Relaxed structures: AgInSTe

In AgInSTe, one In atom in 8 was replaced by Al or Pb. All runs used one cell of 32 atoms, in which the atoms and the lattice relaxed.

Al substituting for In in AgInSTe (I212121), 1 in 8, relaxed in r2SCAN (VASP):
32
Lattice="6.0583 -6.3199 0 6.0659 6.3274 0 -6.0621 -0.0037 11.8907" pbc="T T T"
S 7.662 -3.431 0.114
S 4.46 0.276 0.114
Ag 6.061 -1.577 1.161
Ag 6.065 4.746 1.214
Al 3.032 1.583 1.325
In 9.094 1.587 1.383
Te 1.504 0.096 2.856
Te 4.56 3.069 2.856
Te 4.665 -3.171 2.974
Te 7.458 0.017 2.974
In 3.033 -1.527 4.499
In 3.031 4.692 4.499
Ag 0.051 1.549 4.776
Ag 6.013 1.617 4.776
S 1.5 -2.977 5.885
S -1.502 -0.184 5.885
S 4.533 -0.124 5.96
S 1.531 3.289 5.96
Ag 3.028 -4.741 6.981
Ag 3.032 1.583 7.187
In -0.001 -1.581 7.344
In 6.061 -1.577 7.338
Te 4.386 -3.154 8.882
Te -4.388 -0.008 8.882
Te 1.59 -0.011 8.995
Te 4.474 3.176 8.995
In 0.05 -4.792 10.52
In -0.052 1.63 10.52
Ag 2.999 -1.635 10.809
Ag -3 -1.527 10.809
S 4.545 0.131 11.889
S 1.519 3.035 11.889

Al substituting for In in AgInSTe (I212121), 1 in 8, relaxed in PBEsol (VASP):
32
Lattice="5.99 -6.1865 0 6.0031 6.1992 0 -5.9966 -0.0063 11.9029" pbc="T T T"
S 7.563 -3.304 0.112
S 4.427 0.22 0.112
Ag 5.995 -1.542 1.173
Ag 6.001 4.651 1.213
Al 3 1.551 1.326
In 8.996 1.558 1.387
Te 1.452 0.095 2.859
Te 4.548 3.008 2.859
Te 4.643 -3.105 2.98
Te 7.347 0.021 2.98
In 2.997 -1.495 4.507
In 3.003 4.598 4.507
Ag 0.053 1.52 4.773
Ag 5.947 1.583 4.773
S 1.48 -2.965 5.893
S -1.483 -0.132 5.893
S 4.481 -0.072 5.968
S 1.519 3.175 5.968
Ag 2.993 -4.641 7.004
Ag 3 1.551 7.206
In 5.995 -1.542 7.344
In -0.002 -1.548 7.353
Te 4.308 -3.092 8.89
Te -4.311 -0.004 8.89
Te 1.614 -0.018 9.002
Te 4.386 3.12 9.002
In 0.038 -4.69 10.527
In -0.041 1.593 10.527
Ag 2.974 -1.611 10.81
Ag -2.977 -1.485 10.81
S 4.493 0.082 11.9
S 1.507 3.021 11.9

Pb substituting for In in AgInSTe (I212121), 1 in 8, relaxed in r2SCAN (VASP):
32
Lattice="6.1164 -6.3404 0 6.0758 6.3006 0 -6.0961 0.0199 12.1616" pbc="T T T"
Ag 6.081 4.72 0.986
Ag 6.101 -1.6 1.204
Pb 3.043 1.57 1.463
In 9.139 1.55 1.456
Te 4.706 -3.192 3.07
Te 1.294 -0.193 3.129
Te 7.496 -0.008 3.07
Te 4.792 3.333 3.129
In 3.027 -1.689 4.705
In 3.059 4.829 4.705
Ag 0.05 1.561 4.902
Ag 6.036 1.58 4.902
S 4.567 -0.208 6.058
S 1.519 3.348 6.058
S 1.528 -3.084 6.169
S -1.518 -0.076 6.169
Ag 3.043 1.57 7.133
Ag 3.063 -4.75 7.382
In 0.005 -1.58 7.519
In 6.101 -1.6 7.511
Te 1.708 -0.011 9.048
Te 4.378 3.151 9.048
Te 4.524 -3.183 9.174
Te -4.514 0.022 9.174
In -0.067 -4.684 10.686
In 0.078 1.524 10.686
Ag -3.033 -1.562 10.96
Ag 3.043 -1.598 10.96
S 1.417 -3.22 12.08
S -1.406 0.059 12.08
S 4.54 0.158 12.145
S 1.546 2.982 12.145

Pb substituting for In in AgInSTe (I212121), 1 in 8, relaxed in PBEsol (VASP):
32
Lattice="6.0487 -6.2174 0 6.0038 6.1737 0 -6.0263 0.0218 12.1488" pbc="T T T"
Ag 6.009 4.625 0.947
Ag 6.032 -1.571 1.215
Pb 3.008 1.538 1.501
In 9.034 1.516 1.458
Te 4.688 -3.13 3.069
Te 1.225 -0.222 3.115
Te 7.376 -0.012 3.069
Te 4.79 3.297 3.115
In 2.989 -1.657 4.699
In 3.026 4.733 4.699
Ag 0.052 1.525 4.878
Ag 5.963 1.551 4.878
S 4.511 -0.151 6.047
S 1.505 3.227 6.047
S 1.51 -3.074 6.16
S -1.498 -0.023 6.16
Ag 3.008 1.538 7.161
Ag 3.03 -4.658 7.378
In 6.032 -1.571 7.491
In 0.006 -1.549 7.506
Te 1.718 -0.02 9.049
Te 4.297 3.096 9.049
Te 4.44 -3.117 9.161
Te -4.429 0.019 9.161
In -0.053 -4.587 10.676
In 0.064 1.489 10.676
Ag 3.009 -1.577 10.948
Ag -2.997 -1.521 10.948
S 1.419 -3.128 12.09
S -1.408 0.03 12.09
S 4.482 0.115 12.121
S 1.533 2.961 12.121
